Relaxed surfaces of CoMnN2 (R-3m)

Miller indices refer to the conventional cell with roughly a = 2.9 Å, c = 14.0 Å. A slab's termination, or an adsorbate's site, needn't be the most stable one. Unless it was free, the lattice is the bulk crystal's, which may come from another functional.

A (0001) slab (12 Co, 12 Mn and 24 N atoms), relaxed in r2SCAN with the first 16 atoms held:
48
Lattice="4.9883 0 0 0 5.8391 0 0 0 27.0367" pbc="T T F"
Co 1.677 0 11.768
Co 4.171 1.46 11.768
Co 1.677 2.92 11.768
Co 4.171 4.379 11.768
N 3.343 0 12.897
N 0.849 1.46 12.897
N 3.343 2.92 12.897
N 0.849 4.379 12.897
Mn 0.021 0 14.083
Mn 2.515 1.46 14.083
Mn 0.021 2.92 14.083
Mn 2.515 4.379 14.083
N 1.688 0 15.268
N 4.182 1.46 15.268
N 1.688 2.92 15.268
N 4.182 4.379 15.268
Co 4.89 0 7.33
Co 2.397 1.46 7.33
Co 4.89 2.92 7.33
Co 2.397 4.379 7.33
N 1.567 0 8.031
N 4.061 1.46 8.032
N 1.567 2.92 8.031
N 4.061 4.379 8.032
Mn 3.348 0 9.491
Mn 0.854 1.46 9.49
Mn 3.348 2.92 9.491
Mn 0.854 4.379 9.49
N 0.021 0 10.661
N 2.515 1.46 10.661
N 0.021 2.92 10.661
N 2.515 4.379 10.661
Co 3.358 0 16.516
Co 0.864 1.46 16.516
Co 3.358 2.92 16.516
Co 0.864 4.379 16.516
N 0.033 0 17.387
N 2.527 1.46 17.387
N 0.033 2.92 17.387
N 2.527 4.379 17.387
Mn 0.059 0 19.19
Mn 2.553 1.46 19.19
Mn 0.059 2.92 19.19
Mn 2.553 4.379 19.19
N 1.737 0 19.8
N 4.231 1.46 19.8
N 1.737 2.92 19.8
N 4.231 4.379 19.8

A (10-14) slab (6 Co, 6 Mn and 12 N atoms), relaxed in r2SCAN:
24
Lattice="2.9195 0 0 0 5.6909 0 0 0 24.4555" pbc="T T F"
Co 1.46 4.371 7.101
N 0 0.108 7.194
Mn 1.46 1.504 7.163
N 0 2.941 7.17
Co 0 0.117 9.167
N 1.46 1.505 9.248
Mn 0 2.951 9.175
N 1.46 4.407 9.222
N 0 0.156 11.204
Co 1.46 1.567 11.217
N 0 2.977 11.218
Mn 1.46 4.416 11.202
N 1.46 1.604 13.238
Co 0 3.015 13.238
Mn 0 0.166 13.253
N 1.46 4.425 13.252
N 0 0.174 15.233
N 0 3.076 15.208
Mn 1.46 1.631 15.28
Co 1.46 4.465 15.289
N 1.46 1.641 17.285
Mn 0 3.078 17.293
N 1.46 4.475 17.262
Co 0 0.211 17.355

A (11-23) slab (16 Co, 16 Mn and 32 N atoms), relaxed in r2SCAN:
64
Lattice="4.9883 0 0 -1.6343 9.7063 0 0 0 26.0962" pbc="T T F"
N 3.046 6.515 6.95
N 0.334 4.106 7.633
Co 1.866 5.306 7.587
Co -0.516 5.739 7.612
N 2.643 2.027 8.182
Mn 2.317 7.726 8.217
Mn 3.696 3.476 8.342
N 0.782 6.655 8.607
Co 1.712 0.759 8.964
N 1.512 9.234 9.146
Co 4.199 1.092 9.179
Mn 1.191 3.175 9.283
N 2.438 4.599 9.356
Mn -0.115 8.098 9.57
N 4.44 2.732 9.938
N 3.165 7.271 10.049
N 0.627 0.153 10.325
Co 1.598 6.093 10.296
N -0.005 5.189 10.852
Mn 2.394 8.766 10.934
Mn 3.346 4.037 11.021
N 1.72 2.967 11.324
N 0.801 7.659 11.41
Co -0.002 1.722 11.529
Co -0.871 6.618 11.683
N 2.469 5.544 12.004
N 3.326 0.632 12.106
Mn 0.833 4.399 12.304
Mn 0.022 9.257 12.38
N 4.2 3.302 12.699
N 3.273 8.182 12.742
Co 2.53 2.17 12.943
Co 1.639 7.076 13.152
N 0.895 1.063 13.355
N -0.033 5.943 13.397
Mn 2.514 9.697 13.716
Mn 3.337 4.846 13.792
N 0.842 8.613 13.989
N 1.699 3.7 14.092
Co 0.051 2.628 14.414
Co -0.816 7.525 14.566
N 3.367 1.587 14.686
N 2.449 6.278 14.772
Mn 0.822 5.208 15.074
Mn 1.775 0.48 15.163
N 4.172 4.056 15.245
Co 2.57 3.152 15.8
N -1.447 9.094 15.769
N 1.003 1.974 16.047
N -0.272 6.514 16.158
Mn 4.283 1.148 16.528
N 1.729 4.646 16.74
Mn 2.978 6.069 16.812
Co -0.029 8.153 16.916
N 2.657 0.012 16.95
Co 2.459 8.487 17.129
N 3.386 2.591 17.49
Mn 0.473 5.77 17.753
Mn 1.852 1.52 17.88
N 1.527 7.218 17.912
Co -0.304 3.506 18.484
Co 2.302 3.94 18.509
N 3.835 5.139 18.464
N 1.122 2.732 19.148

A (11-26) slab (10 Co, 10 Mn and 20 N atoms), relaxed in r2SCAN:
40
Lattice="4.9883 0 0 1.677 5.4723 0 0 0 26.596" pbc="T T F"
N 1.6 2.761 7.027
N 4.095 0.525 7.277
Co 3.007 1.912 7.704
Co 5.368 1.696 7.775
Mn 5.772 4.219 7.796
N 4.186 3.296 8.373
Mn 3.245 4.99 9.017
N 1.474 4.209 9.594
N 0.698 1.319 9.652
Co 4.939 3.088 10.167
Mn 4.07 0.415 10.273
N 4.115 4.832 10.829
N 3.34 2.168 10.939
Mn 1.625 1.174 11.396
Co 2.461 3.876 11.407
N 5.804 2.925 12.005
N 4.991 0.152 12.095
Mn 4.128 1.951 12.684
Co 4.985 4.669 12.673
N 2.492 0.938 13.313
N 3.299 3.71 13.26
Mn 1.662 2.698 13.889
Co 2.482 5.453 13.9
N 5.788 4.497 14.478
N 4.975 1.723 14.568
Co 3.329 0.773 15.166
Mn 4.165 3.475 15.177
N 2.45 2.481 15.634
N 3.352 5.289 15.743
Mn 1.721 4.234 16.3
Co 0.851 1.561 16.406
N 5.093 3.33 16.921
N 4.317 0.44 16.98
Mn 4.222 5.132 17.556
N 1.603 1.354 18.2
Mn 5.005 0.43 18.776
Co 5.407 2.952 18.796
Co 2.779 2.741 18.866
N 1.688 4.125 19.295
N 4.185 1.888 19.542
